Relaxed structures: P63/mmc BN(0001) on Cmc21 Si2N2O(010)

8 cells of BN(0001) on 1 of Si2N2O(010), with [11-20] along [001]; the film is strained by +2.4% and −3.1% in the plane and +0.4% along its normal. The learned potential PET-MAD placed the film on the substrate, for up to three pairs of terminations. DFT then relaxed up to 6 Å on each side of the interface, with the rest of the substrate held and the rest of the film rigid, and the same atoms of each slab alone.

The interface (48 B, 76 N, 14 O and 28 Si atoms), relaxed in r2SCAN+rVV10:
166
Lattice="4.8488 0 0 0 8.8743 0 0 0 50.4" pbc="T T F"
N 3.146 2.575 6.824
O 0.42 4.437 6.809
N 3.148 6.303 6.82
Si 4.65 2.983 7.18
Si 4.651 5.891 7.18
O 2.526 0.001 7.717
Si 2.441 1.605 7.988
Si 2.442 7.27 7.986
N 0.771 2.058 8.204
N 0.772 6.817 8.203
N 3.169 1.896 9.572
N 3.17 6.978 9.572
Si 4.847 1.571 9.7
Si 4.848 7.303 9.697
O 0.305 0 9.941
O 2.665 4.436 10.442
Si 2.427 2.857 10.785
Si 2.427 6.016 10.786
N 0.75 2.496 10.942
N 0.751 6.38 10.942
N 3.174 2.507 12.303
N 3.174 6.367 12.303
Si 4.848 2.869 12.45
Si 4.848 6.005 12.45
O 0.255 4.437 12.791
O 2.679 0 13.194
Si 2.423 1.568 13.535
Si 2.423 7.306 13.535
N 0.749 1.93 13.682
N 0.749 6.944 13.682
N 3.174 1.93 15.047
N 3.174 6.944 15.047
Si 4.848 1.568 15.195
Si 4.848 7.306 15.195
O 0.255 0 15.535
O 2.679 4.437 15.939
Si 2.423 2.869 16.279
Si 2.423 6.005 16.279
N 0.749 2.507 16.427
N 0.749 6.367 16.427
N 3.174 2.507 17.792
N 3.174 6.367 17.792
Si 4.848 2.869 17.94
Si 4.848 6.005 17.94
O 0.255 4.437 18.28
O 2.679 0 18.684
Si 2.423 1.568 19.024
Si 2.423 7.306 19.024
N 0.749 1.93 19.172
N 0.749 6.944 19.172
N 3.161 6.915 20.519
N 3.183 1.897 20.566
Si 0.018 1.553 20.711
Si 4.835 7.285 20.667
O 0.263 8.848 21.036
O 2.717 4.372 21.456
Si 2.386 5.932 21.706
Si 2.455 2.813 21.839
N 0.712 6.271 21.827
N 0.777 2.46 21.981
N 3.126 6.406 23.205
N 3.234 2.469 23.372
Si 4.816 6.073 23.401
Si 0.045 2.912 23.507
O 0.161 4.506 23.757
Si 2.159 7.448 24.099
O 2.798 0.018 24.303
N 0.635 7.148 24.475
Si 2.398 1.575 24.583
N 0.85 2.156 24.784
B 1.116 2.446 26.379
N 2.515 1.659 26.458
N 1.235 3.928 26.741
B 2.481 0.19 26.949
B 3.702 2.45 26.914
N 3.668 3.902 26.904
B 2.442 4.655 26.863
B 0.046 4.667 26.965
N 2.465 6.134 26.963
B 0.045 0.246 27.115
N 0.038 1.696 27.121
B 1.245 6.882 27.074
B 3.684 6.871 27.132
N 3.684 8.345 27.144
N 1.263 8.361 27.09
N 0.042 6.119 27.184
N 0.018 0.251 30.299
N 2.441 0.251 30.3
B 0.018 1.715 30.284
B 2.442 1.715 30.298
N 1.231 2.469 30.294
N 3.654 2.47 30.281
B 1.231 3.931 30.286
B 3.656 3.934 30.283
N 0.019 4.687 30.289
N 2.442 4.688 30.282
B 0.018 6.15 30.295
B 2.443 6.151 30.298
N 1.231 6.905 30.304
N 3.655 6.907 30.3
B 1.229 8.369 30.304
B 3.655 8.371 30.302
B 0.025 0.172 33.553
B 2.449 0.172 33.553
N 0.025 1.636 33.552
N 2.449 1.636 33.552
B 1.237 2.391 33.553
B 3.661 2.391 33.553
N 1.237 3.854 33.552
N 3.662 3.854 33.552
B 0.025 4.61 33.553
B 2.449 4.61 33.553
N 0.025 6.073 33.552
N 2.449 6.073 33.552
B 1.237 6.828 33.553
B 3.661 6.828 33.553
N 1.237 8.291 33.552
N 3.662 8.291 33.552
N 0.024 0.178 36.799
N 2.448 0.178 36.799
B 0.024 1.641 36.798
B 2.449 1.641 36.798
N 1.236 2.396 36.799
N 3.66 2.396 36.799
B 1.236 3.86 36.798
B 3.661 3.86 36.798
N 0.024 4.615 36.799
N 2.448 4.615 36.799
B 0.024 6.078 36.798
B 2.449 6.078 36.798
N 1.236 6.833 36.799
N 3.66 6.833 36.799
B 1.236 8.297 36.798
B 3.661 8.297 36.798
B 0.032 0.151 40.143
B 2.456 0.151 40.143
N 0.032 1.615 40.143
N 2.456 1.615 40.143
B 1.244 2.369 40.143
B 3.669 2.369 40.143
N 1.244 3.833 40.143
N 3.668 3.833 40.143
B 0.032 4.588 40.143
B 2.456 4.588 40.143
N 0.032 6.052 40.143
N 2.456 6.052 40.143
B 1.244 6.806 40.143
B 3.669 6.806 40.143
N 1.244 8.27 40.143
N 3.668 8.27 40.143
N 0.034 0.205 43.478
N 2.458 0.205 43.478
B 0.034 1.669 43.479
B 2.458 1.669 43.479
N 1.246 2.424 43.478
N 3.67 2.424 43.478
B 1.246 3.887 43.479
B 3.671 3.887 43.479
N 0.034 4.642 43.478
N 2.458 4.642 43.478
B 0.034 6.106 43.479
B 2.458 6.106 43.479
N 1.246 6.861 43.478
N 3.67 6.861 43.478
B 1.246 8.325 43.479
B 3.671 8.325 43.479

The strained slab of P63/mmc BN(0001) alone (48 B and 48 N atoms), relaxed in r2SCAN+rVV10:
96
Lattice="4.8488 0 0 0 8.8743 0 0 0 30.24" pbc="T T F"
B 0.061 0.161 6.818
B 2.486 0.161 6.818
N 0.062 1.624 6.819
N 2.486 1.624 6.819
B 1.274 2.379 6.818
B 3.699 2.379 6.818
N 1.273 3.843 6.818
N 3.698 3.843 6.819
B 0.061 4.598 6.818
B 2.486 4.598 6.818
N 0.061 6.061 6.819
N 2.486 6.062 6.819
B 1.274 6.816 6.818
B 3.699 6.816 6.818
N 1.273 8.28 6.819
N 3.698 8.28 6.819
N 0.049 0.224 10.147
N 2.473 0.224 10.147
B 0.049 1.687 10.147
B 2.474 1.687 10.148
N 1.261 2.442 10.147
N 3.685 2.442 10.147
B 1.261 3.906 10.148
B 3.686 3.906 10.147
N 0.049 4.661 10.147
N 2.473 4.661 10.147
B 0.049 6.124 10.147
B 2.473 6.124 10.147
N 1.261 6.88 10.147
N 3.685 6.879 10.147
B 1.261 8.343 10.148
B 3.686 8.343 10.147
B 0.05 0.215 13.496
B 2.475 0.215 13.496
N 0.051 1.678 13.495
N 2.475 1.678 13.495
B 1.263 2.433 13.496
B 3.687 2.433 13.496
N 1.263 3.896 13.495
N 3.687 3.896 13.495
B 0.05 4.652 13.496
B 2.475 4.652 13.496
N 0.051 6.115 13.495
N 2.475 6.115 13.495
B 1.263 6.87 13.496
B 3.687 6.87 13.496
N 1.263 8.333 13.495
N 3.687 8.333 13.495
N 0.049 0.22 16.742
N 2.474 0.22 16.742
B 0.05 1.683 16.741
B 2.474 1.683 16.741
N 1.262 2.438 16.742
N 3.686 2.438 16.742
B 1.262 3.902 16.741
B 3.686 3.902 16.741
N 0.049 4.657 16.742
N 2.474 4.657 16.742
B 0.05 6.12 16.741
B 2.474 6.12 16.741
N 1.262 6.876 16.742
N 3.686 6.876 16.742
B 1.262 8.339 16.741
B 3.686 8.339 16.741
B 0.058 0.193 20.086
B 2.482 0.193 20.086
N 0.057 1.657 20.087
N 2.482 1.657 20.087
B 1.27 2.411 20.086
B 3.694 2.411 20.086
N 1.27 3.875 20.087
N 3.694 3.875 20.087
B 0.058 4.63 20.086
B 2.482 4.63 20.086
N 0.057 6.094 20.087
N 2.482 6.094 20.087
B 1.27 6.848 20.086
B 3.694 6.848 20.086
N 1.27 8.312 20.087
N 3.694 8.312 20.087
N 0.059 0.247 23.422
N 2.484 0.247 23.422
B 0.06 1.711 23.422
B 2.484 1.711 23.422
N 1.271 2.466 23.422
N 3.696 2.466 23.422
B 1.272 3.929 23.422
B 3.696 3.929 23.422
N 0.059 4.684 23.422
N 2.484 4.684 23.422
B 0.06 6.148 23.422
B 2.484 6.148 23.422
N 1.271 6.903 23.422
N 3.696 6.903 23.422
B 1.272 8.367 23.422
B 3.696 8.367 23.422

The interface (48 B, 76 N, 14 O and 28 Si atoms), relaxed in r2SCAN+rVV10:
166
Lattice="4.8488 0 0 0 8.8743 0 0 0 51.84" pbc="T T F"
O 2.941 0.002 6.804
N 0.738 1.727 7.347
N 0.739 7.149 7.347
Si 2.283 1.341 7.477
Si 2.285 7.535 7.474
N 3.2 1.956 8.72
N 3.2 6.92 8.719
Si 0.031 1.547 8.855
Si 0.031 7.331 8.855
O 0.117 0.002 9.415
O 2.716 4.438 9.607
Si 2.417 2.892 9.961
Si 2.416 5.984 9.961
N 0.75 2.534 10.088
N 0.75 6.344 10.089
N 3.174 2.513 11.459
N 3.175 6.363 11.458
Si 0 2.872 11.602
Si 0 6.002 11.603
O 0.246 4.437 11.96
O 2.679 0 12.344
Si 2.423 1.568 12.684
Si 2.423 7.306 12.684
N 0.749 1.93 12.832
N 0.749 6.944 12.832
N 3.174 1.93 14.197
N 3.174 6.944 14.197
Si 4.848 1.568 14.344
Si 4.848 7.306 14.344
O 0.255 0 14.685
O 2.679 4.437 15.088
Si 2.423 2.869 15.429
Si 2.423 6.005 15.429
N 0.749 2.507 15.576
N 0.749 6.367 15.576
N 3.174 2.507 16.941
N 3.174 6.367 16.941
Si 4.848 2.869 17.089
Si 4.848 6.005 17.089
O 0.255 4.437 17.429
O 2.679 0 17.833
Si 2.423 1.568 18.173
Si 2.423 7.306 18.173
N 0.749 1.93 18.321
N 0.749 6.944 18.321
N 3.174 1.93 19.686
N 3.174 6.944 19.686
Si 4.848 1.568 19.834
Si 4.848 7.306 19.834
O 0.255 -0.001 20.175
O 2.677 4.433 20.571
Si 2.428 2.865 20.926
Si 2.427 6.001 20.919
N 0.752 2.5 21.072
N 0.75 6.363 21.064
N 3.177 2.516 22.444
N 3.176 6.345 22.437
Si 4.843 2.882 22.57
Si 4.84 5.974 22.56
O 0.292 4.43 22.916
O 2.512 8.867 23.142
Si 2.453 1.541 23.692
Si 2.449 7.317 23.684
N 0.775 1.971 23.828
N 0.772 6.887 23.813
Si 4.709 1.348 25.074
Si 4.701 7.502 25.054
N 3.161 1.726 25.201
N 3.155 7.122 25.193
O 0.517 8.854 25.677
N 0.166 1.396 28.386
B 1.383 2.15 28.427
B 3.797 2.15 28.426
N 1.379 3.613 28.407
N 3.803 3.613 28.416
B 0.166 4.366 28.397
B 2.591 4.369 28.424
N 0.167 5.834 28.379
B 1.383 6.587 28.441
B 3.8 6.587 28.431
N 3.804 8.05 28.45
B 0.168 8.802 28.441
N 2.59 1.393 28.481
N 2.591 5.83 28.459
N 1.38 8.049 28.471
B 2.591 8.805 28.459
B 0.156 1.393 31.732
B 2.581 1.393 31.73
N 1.369 2.148 31.729
N 3.793 2.148 31.73
B 1.369 3.611 31.729
B 3.793 3.611 31.729
N 0.156 4.366 31.727
N 2.581 4.366 31.729
B 0.157 5.83 31.73
B 2.581 5.83 31.729
N 1.369 6.585 31.73
N 3.793 6.585 31.73
B 1.369 8.049 31.731
B 3.793 8.049 31.732
N 0.156 8.804 31.731
N 2.581 8.803 31.733
N 0.158 1.32 35.01
N 2.582 1.32 35.01
B 1.37 2.075 35.011
B 3.794 2.075 35.011
N 1.37 3.538 35.01
N 3.794 3.538 35.01
B 0.157 4.294 35.011
B 2.582 4.294 35.011
N 0.158 5.757 35.01
N 2.582 5.757 35.01
B 1.37 6.513 35.011
B 3.794 6.513 35.011
N 1.37 7.976 35.01
N 3.794 7.976 35.01
B 0.157 8.731 35.011
B 2.582 8.731 35.011
B 0.157 1.325 38.256
B 2.581 1.325 38.256
N 1.368 2.081 38.257
N 3.793 2.081 38.257
B 1.369 3.544 38.256
B 3.793 3.544 38.256
N 0.156 4.299 38.257
N 2.581 4.299 38.257
B 0.157 5.763 38.256
B 2.581 5.763 38.256
N 1.368 6.518 38.257
N 3.793 6.518 38.257
B 1.369 7.981 38.256
B 3.793 7.981 38.256
N 0.156 8.736 38.257
N 2.581 8.736 38.257
N 0.164 1.299 41.602
N 2.589 1.299 41.602
B 1.377 2.054 41.602
B 3.801 2.054 41.602
N 1.377 3.518 41.602
N 3.801 3.518 41.602
B 0.165 4.272 41.602
B 2.589 4.272 41.602
N 0.164 5.736 41.602
N 2.589 5.736 41.602
B 1.377 6.491 41.602
B 3.801 6.491 41.602
N 1.377 7.955 41.602
N 3.801 7.955 41.602
B 0.165 8.709 41.602
B 2.589 8.709 41.602
B 0.167 1.353 44.938
B 2.591 1.353 44.938
N 1.378 2.108 44.937
N 3.803 2.108 44.937
B 1.379 3.572 44.938
B 3.803 3.572 44.938
N 0.166 4.327 44.937
N 2.591 4.327 44.937
B 0.167 5.79 44.938
B 2.591 5.79 44.938
N 1.378 6.545 44.937
N 3.803 6.545 44.937
B 1.379 8.009 44.938
B 3.803 8.009 44.938
N 0.166 8.764 44.937
N 2.591 8.764 44.937
